Relaxed crystal structures

MoMnSi (Amm2), relaxed in r2SCAN:
{"group": "Amm2", "cell": {"a": 7.85, "b": 4.867, "c": 8}, "sites": [["Mo", "4c", 0.1929, 0, 0], ["Mo", "4c", 0.3196, 0, 0.3228], ["Mn", "2a", 0, 0, 0.4845], ["Mn", "2b", 0.5, 0, 0.8139], ["Mn", "4d", 0, 0.2458, 0.2478], ["Si", "4c", 0.244, 0, 0.6651], ["Si", "4e", 0.5, 0.242, 0.0655]]}

MnBeSi (P4/nmm), relaxed in r2SCAN:
{"group": "P4/nmm", "origin": 2, "cell": {"a": 3.398, "c": 5.811}, "sites": [["Be", "2a", 0.75, 0.25, 0], ["Mn", "2c", 0.25, 0.25, 0.3258], ["Si", "2c", 0.25, 0.25, 0.7266]]}

TaMnBe (Amm2), relaxed in r2SCAN:
{"group": "Amm2", "cell": {"a": 7.73, "b": 4.8, "c": 8.224}, "sites": [["Ta", "4c", 0.1883, 0, 0], ["Ta", "4c", 0.3071, 0, 0.334], ["Mn", "2a", 0, 0, 0.5073], ["Mn", "2b", 0.5, 0, 0.844], ["Mn", "4d", 0, 0.2481, 0.2509], ["Be", "4c", 0.2599, 0, 0.6655], ["Be", "4e", 0.5, 0.2494, 0.0876]]}

TaVMn (Amm2), relaxed in r2SCAN:
{"group": "Amm2", "cell": {"a": 8.104, "b": 4.998, "c": 8.532}, "sites": [["Ta", "4c", 0.1878, 0, 0], ["Ta", "4c", 0.3153, 0, 0.3286], ["Mn", "2a", 0, 0, 0.4892], ["Mn", "2b", 0.5, 0, 0.8281], ["Mn", "4d", 0, 0.246, 0.251], ["V", "4c", 0.2441, 0, 0.6647], ["V", "4e", 0.5, 0.2437, 0.0749]]}

TiVMn (P4/nmm), relaxed in r2SCAN:
{"group": "P4/nmm", "origin": 2, "cell": {"a": 2.981, "c": 9.568}, "sites": [["Mn", "2c", 0.25, 0.25, 0.2264], ["Ti", "2c", 0.25, 0.25, 0.6011], ["V", "2c", 0.25, 0.25, 0.9174]]}

TiVMn (Imma), relaxed in r2SCAN:
{"group": "Imma", "cell": {"a": 4.936, "b": 5.112, "c": 6.844}, "sites": [["Ti", "4e", 0, 0.25, 0.6275], ["Mn", "4a", 0, 0, 0], ["V", "4c", 0.25, 0.25, 0.25]]}

TiVMn (Imma), relaxed in PBEsol:
{"group": "Imma", "cell": {"a": 4.934, "b": 4.786, "c": 6.725}, "sites": [["Ti", "4e", 0, 0.25, 0.6283], ["Mn", "4a", 0, 0, 0], ["V", "4c", 0.25, 0.25, 0.25]]}

TaVMn (Imma), relaxed in PBEsol:
{"group": "Imma", "cell": {"a": 4.908, "b": 4.923, "c": 6.779}, "sites": [["Ta", "4e", 0, 0.25, 0.6289], ["Mn", "4a", 0, 0, 0], ["V", "4c", 0.25, 0.25, 0.25]]}

TiVMn (Cmcm), relaxed in r2SCAN:
{"group": "Cmcm", "cell": {"a": 5.118, "b": 8.434, "c": 8}, "sites": [["Ti", "8f", 0, 0.3337, 0.0629], ["V", "4a", 0, 0, 0], ["V", "4c", 0, 0.8245, 0.25], ["Mn", "8g", 0.2538, 0.0818, 0.25]]}

TiVMn (P4mm), relaxed in r2SCAN:
{"group": "P4mm", "cell": {"a": 3.029, "c": 9.618}, "sites": [["V", "1a", 0, 0, 0], ["Mn", "1b", 0.5, 0.5, 0.1509], ["V", "1a", 0, 0, 0.3099], ["Mn", "1b", 0.5, 0.5, 0.4543], ["Ti", "1a", 0, 0, 0.6282], ["Ti", "1b", 0.5, 0.5, 0.8273]]}
